Relaxed point defects in Ag2CdSiTeS3 (Cm)

Each is one defect in a periodic cell, named by the atoms that it adds and removes. Nearby atoms may have rearranged, and its site needn't be the most stable one. Unless it was free, the lattice is the bulk crystal's, which may come from another functional.

Ni in place of one Si atom (Ag12Cd6NiS18Si5Te6, charge -2, atomic moments summing to 1.7 μB), loosely relaxed in r2SCAN:
48
Lattice="8.126 -3.9693 -5.8899 -8.3459 3.9693 -5.9562 8.236 7.9386 0.0332" pbc="T T T"
S 1.915 2.229 -10.376
S 5.972 6.204 -10.375
Cd 5.999 3.844 -9.16
Si 1.787 3.956 -9.118
Si 5.848 7.922 -9.102
Cd 1.911 -0.006 -8.939
S 0.048 3.976 -7.892
S 4.106 7.937 -7.872
S 8.259 3.971 -7.833
S 4.007 0.004 -7.625
Te 7.643 0.018 -7.467
Te -4.59 3.954 -7.492
Te 3.715 3.963 -7.491
Te -0.467 7.946 -7.495
Te 7.754 7.921 -7.48
Te 11.936 3.98 -7.44
Ag -0.043 2.303 -5.965
Ag -4.05 6.317 -5.954
Ag 8.271 -2.152 -5.921
Ag 12.339 1.652 -5.926
Ag 8.242 2.207 -5.933
Ag -0.001 5.618 -5.933
Ag 8.159 5.626 -5.91
Ag 4.067 6.273 -5.932
Ag 4.174 9.553 -5.893
Ag 0 10.225 -5.893
Ag 4.047 -1.671 -5.804
Ag 4.036 1.672 -5.795
S -2.098 2.229 -4.566
S -2.089 5.703 -4.584
S 6.108 -2.262 -4.442
S 1.921 1.741 -4.386
S 10.245 1.721 -4.434
S 6.11 2.273 -4.431
S 6.073 5.71 -4.43
S 2 6.224 -4.437
S 10.13 6.222 -4.385
S 2.004 9.67 -4.45
Ni -2.516 3.975 -3.214
Si 5.946 3.99 -3.162
Si 1.872 7.95 -3.168
Cd 6.1 8.068 -3.205
Si 1.806 0.012 -3.135
Cd 6.073 0.002 -3.108
Cd 10.171 3.962 -3.1
Cd 1.8 3.999 -3.005
S 4.192 3.964 -1.959
S 0.094 0.001 -1.875

Ni in place of one Si atom (Ag12Cd6NiS18Si5Te6, atomic moments summing to 3.2 μB), loosely relaxed in r2SCAN:
48
Lattice="8.126 -3.9693 -5.8899 -8.3459 3.9693 -5.9562 8.236 7.9386 0.0332" pbc="T T T"
S 1.876 2.25 -10.376
S 5.978 6.232 -10.388
Si 1.742 3.955 -9.083
Cd 5.985 3.954 -9.099
Si 5.851 7.949 -9.116
Cd 1.898 -0.007 -9.019
S 4.116 7.916 -7.868
S 4.125 0.012 -7.831
S 8.253 3.935 -7.793
S 0.035 3.965 -7.807
Te 3.696 3.942 -7.458
Te -4.572 3.96 -7.457
Te 7.778 7.92 -7.495
Te -0.459 7.97 -7.51
Te 7.733 0.002 -7.426
Te 11.925 4.002 -7.406
Ag 8.206 -2.251 -5.866
Ag 3.986 -1.554 -5.939
Ag 3.999 1.576 -5.939
Ag 12.323 1.636 -5.895
Ag -0.074 2.223 -5.903
Ag 8.203 2.272 -5.878
Ag 8.178 5.636 -5.908
Ag -0.053 5.705 -5.915
Ag -4.092 6.329 -5.937
Ag 4.052 6.293 -5.922
Ag 4.128 9.529 -5.906
Ag -0.011 10.253 -5.919
S 6.037 -2.225 -4.453
S -2.153 2.157 -4.518
S 6.075 5.683 -4.458
S -2.133 5.777 -4.523
S 1.978 9.644 -4.45
S 1.963 1.744 -4.413
S 10.219 1.708 -4.412
S 6.052 2.23 -4.445
S 1.979 6.211 -4.43
S 10.166 6.243 -4.387
Ni -2.263 3.968 -3.262
Si 5.962 3.964 -3.185
Si 1.859 7.935 -3.16
Cd 6.092 7.955 -3.159
Si 1.849 0.026 -3.133
Cd 6.095 -0.002 -3.063
Cd 1.914 3.981 -3.054
Cd 10.186 3.969 -3.112
S 0.115 0.046 -1.88
S 4.233 3.978 -1.933

Ni in place of one Si atom (Ag12Cd6NiS18Si5Te6, charge +2, atomic moments summing to 1.7 μB), loosely relaxed in r2SCAN:
48
Lattice="8.126 -3.9693 -5.8899 -8.3459 3.9693 -5.9562 8.236 7.9386 0.0332" pbc="T T T"
S 1.885 2.253 -10.402
S 5.989 6.218 -10.389
Cd 1.917 -0.003 -9.062
Si 1.746 3.955 -9.097
Cd 6.01 3.954 -9.087
Si 5.86 7.943 -9.129
S 4.132 7.895 -7.85
S 4.173 0.007 -7.822
S 8.281 3.946 -7.78
S 0.061 3.955 -7.789
Te 3.704 3.928 -7.462
Te 7.81 7.906 -7.507
Te -0.467 7.985 -7.51
Te 7.672 0.011 -7.43
Te -4.533 3.967 -7.44
Te 11.944 4.009 -7.385
Ag 3.935 1.548 -5.953
Ag 8.194 -2.238 -5.867
Ag 3.933 -1.524 -5.948
Ag 12.324 1.624 -5.884
Ag -0.092 2.183 -5.913
Ag 8.17 2.278 -5.883
Ag 8.155 5.633 -5.909
Ag -0.074 5.732 -5.939
Ag 4.033 6.291 -5.923
Ag -4.082 6.356 -5.947
Ag 4.139 9.514 -5.919
Ag -0.004 10.268 -5.913
S 6.028 -2.227 -4.457
S -2.14 2.168 -4.5
S -2.125 5.749 -4.515
S 6.064 5.699 -4.46
S 2.011 9.645 -4.46
S 10.197 1.709 -4.429
S 1.948 1.751 -4.398
S 6.024 2.237 -4.447
S 1.962 6.206 -4.43
S 10.166 6.233 -4.37
Ni -2.276 3.963 -3.272
Si 5.942 3.975 -3.195
Si 1.88 7.937 -3.163
Si 1.867 0.021 -3.125
Cd 6.125 0.002 -3.068
Cd 1.888 3.992 -3.056
Cd 10.19 3.953 -3.098
Cd 6.113 7.943 -3.133
S 0.142 0.044 -1.857
S 4.208 4.002 -1.92

Ni in place of one Si atom (Ag12Cd6NiS18Si5Te6, charge -4), loosely relaxed in r2SCAN:
48
Lattice="8.126 -3.9693 -5.8899 -8.3459 3.9693 -5.9562 8.236 7.9386 0.0332" pbc="T T T"
S 1.947 2.297 -10.406
S 6.037 6.217 -10.39
Cd 2.459 -0.021 -9.186
Cd 6.015 3.817 -9.239
Ni 5.269 -0.002 -9.072
Si 1.794 3.984 -9.117
Si 5.973 7.941 -9.121
S 0.057 3.981 -7.883
S 4.205 7.878 -7.922
S 8.255 3.919 -7.822
Te -0.197 0.053 -7.732
Te 7.491 0.004 -7.637
Te -4.582 3.939 -7.499
Te 11.94 3.891 -7.49
Te 3.739 4.079 -7.519
Te -0.444 7.82 -7.431
S 4.023 0.003 -7.298
Ag 8.177 5.778 -6.072
Ag -4.029 6.421 -6.063
Ag 8.258 1.968 -5.971
Ag 0.007 10.166 -5.985
Ag 8.288 -1.933 -5.942
Ag 12.379 1.592 -5.867
Ag -0.295 2.237 -5.931
Ag 4.17 9.4 -5.943
Ag 3.976 -1.904 -5.76
Ag 3.957 1.925 -5.773
Ag 4.131 6.366 -5.791
Ag -0.161 5.445 -5.744
S 6.121 -2.249 -4.478
S 6.119 2.241 -4.466
S -2.307 2.293 -4.491
S -2.312 5.622 -4.511
S 1.966 6.172 -4.455
S 1.987 9.598 -4.481
S 1.83 1.713 -4.384
S 10.247 1.757 -4.43
S 6.195 5.676 -4.444
S 10.071 6.181 -4.335
Cd 6.12 8.075 -3.281
Si 6.032 3.953 -3.189
Si 1.845 7.896 -3.187
Si 1.787 0.002 -3.125
Cd 6.089 -0.012 -3.131
Cd 10.206 3.954 -3.036
Cd 1.786 3.948 -2.915
S 4.241 4.016 -2.047
S 0.088 0.033 -1.839

Ni in place of one Si atom (Ag12Cd6NiS18Si5Te6, charge -3, atomic moments summing to 1 μB), loosely relaxed in r2SCAN:
48
Lattice="8.126 -3.9693 -5.8899 -8.3459 3.9693 -5.9562 8.236 7.9386 0.0332" pbc="T T T"
S 1.927 2.215 -10.359
S 5.974 6.242 -10.397
Cd 5.991 3.866 -9.228
Si 1.795 3.949 -9.116
Si 5.856 7.953 -9.12
Cd 1.956 -0.021 -8.881
S 0.05 3.966 -7.891
S 4.112 7.945 -7.892
S 8.248 3.965 -7.843
S 4.052 -0.005 -7.63
Te 7.63 0.017 -7.478
Te -4.59 3.941 -7.481
Te 3.73 3.984 -7.504
Te 11.937 3.955 -7.454
Te -0.467 7.921 -7.498
Te 7.748 7.939 -7.483
Ag 8.25 2.173 -5.955
Ag 8.294 -2.119 -5.928
Ag 12.338 1.633 -5.93
Ag -0.06 2.316 -5.933
Ag -0.032 5.588 -5.917
Ag 8.161 5.632 -5.934
Ag -4.032 6.34 -5.94
Ag 4.07 6.286 -5.928
Ag 4.173 9.516 -5.869
Ag -0.004 10.213 -5.912
Ag 4.037 -1.675 -5.823
Ag 4.025 1.665 -5.83
S -2.116 2.212 -4.55
S -2.106 5.7 -4.558
S 6.108 -2.235 -4.467
S 6.108 2.236 -4.456
S 1.929 1.736 -4.382
S 10.243 1.713 -4.437
S 6.083 5.668 -4.45
S 1.992 6.22 -4.445
S 10.127 6.219 -4.385
S 1.994 9.667 -4.444
Cd 6.094 8.037 -3.262
Ni -2.473 3.963 -3.241
Si 5.959 3.952 -3.183
Si 1.865 7.942 -3.172
Si 1.806 0.008 -3.133
Cd 6.069 -0.003 -3.106
Cd 10.172 3.955 -3.106
Cd 1.805 3.999 -2.984
S 4.208 3.946 -1.979
S 0.088 -0.001 -1.88

Ni in place of one Si atom (Ag12Cd6NiS18Si5Te6, charge -1, atomic moments summing to 2.5 μB), loosely relaxed in r2SCAN:
48
Lattice="8.126 -3.9693 -5.8899 -8.3459 3.9693 -5.9562 8.236 7.9386 0.0332" pbc="T T T"
S 1.87 2.249 -10.36
S 5.971 6.229 -10.383
Si 1.75 3.962 -9.078
Cd 5.989 3.953 -9.078
Si 5.84 7.95 -9.112
Cd 1.886 -0.001 -8.988
S 4.108 7.935 -7.872
S 4.099 0.01 -7.82
S 0.027 3.969 -7.821
S 8.26 3.976 -7.797
Te 7.711 0.003 -7.451
Te -4.571 3.962 -7.479
Te 3.687 3.965 -7.454
Te -0.464 7.95 -7.512
Te 7.756 7.931 -7.483
Te 11.926 3.978 -7.421
Ag 8.233 -2.206 -5.9
Ag 4.04 -1.59 -5.93
Ag 4.031 1.6 -5.919
Ag 12.319 1.632 -5.894
Ag 8.22 2.224 -5.913
Ag -0.06 2.252 -5.9
Ag 8.192 5.648 -5.89
Ag -0.05 5.679 -5.901
Ag -4.112 6.314 -5.927
Ag 4.055 6.304 -5.914
Ag 4.122 9.55 -5.892
Ag -0.008 10.226 -5.904
S 6.068 -2.235 -4.458
S -2.149 2.149 -4.521
S 6.076 2.243 -4.451
S 6.077 5.683 -4.453
S -2.143 5.788 -4.524
S 1.966 1.729 -4.418
S 10.218 1.712 -4.41
S 1.979 6.225 -4.431
S 10.186 6.231 -4.404
S 1.982 9.658 -4.445
Ni -2.329 3.969 -3.287
Si 5.953 3.964 -3.18
Si 1.859 7.947 -3.155
Si 1.843 0.01 -3.142
Cd 6.089 0.002 -3.089
Cd 10.181 3.97 -3.113
Cd 6.103 7.957 -3.146
Cd 1.891 3.98 -3.041
S 0.125 -0.002 -1.887
S 4.222 3.965 -1.942

Ni in place of one Si atom (Ag12Cd6NiS18Si5Te6, charge +1, atomic moments summing to 2.4 μB), relaxed in r2SCAN:
48
Lattice="8.126 -3.9693 -5.8899 -8.3459 3.9693 -5.9562 8.236 7.9386 0.0332" pbc="T T T"
S 1.878 2.253 -10.393
S 5.991 6.229 -10.396
Si 1.732 3.961 -9.091
Cd 5.99 3.97 -9.087
Si 5.862 7.945 -9.122
Cd 1.927 -0.004 -9.033
S 4.132 7.908 -7.86
S 4.163 0.017 -7.804
S 8.258 3.938 -7.793
S 0.037 3.969 -7.802
Te 3.683 3.941 -7.465
Te -4.56 3.962 -7.451
Te 7.807 7.908 -7.509
Te -0.469 7.986 -7.516
Te 7.671 -0.001 -7.441
Te 11.923 4.002 -7.399
Ag 8.215 -2.244 -5.873
Ag 3.99 -1.554 -5.925
Ag 3.992 1.586 -5.923
Ag 12.329 1.643 -5.884
Ag -0.08 2.197 -5.912
Ag 8.192 2.26 -5.89
Ag 8.167 5.635 -5.904
Ag -0.069 5.731 -5.922
Ag -4.089 6.324 -5.942
Ag 4.038 6.282 -5.92
Ag 4.145 9.531 -5.911
Ag 0.013 10.259 -5.907
S 6.049 -2.227 -4.455
S -2.139 2.165 -4.5
S 6.063 5.689 -4.466
S -2.136 5.769 -4.512
S 2.008 9.644 -4.452
S 1.95 1.747 -4.409
S 10.199 1.708 -4.434
S 6.045 2.235 -4.443
S 1.96 6.203 -4.432
S 10.169 6.235 -4.386
Ni -2.28 3.97 -3.277
Si 5.94 3.973 -3.189
Si 1.864 7.931 -3.16
Si 1.851 0.018 -3.137
Cd 6.103 -0.002 -3.066
Cd 1.891 3.983 -3.059
Cd 10.19 3.96 -3.105
Cd 6.095 7.939 -3.14
S 0.123 0.038 -1.874
S 4.211 3.985 -1.923
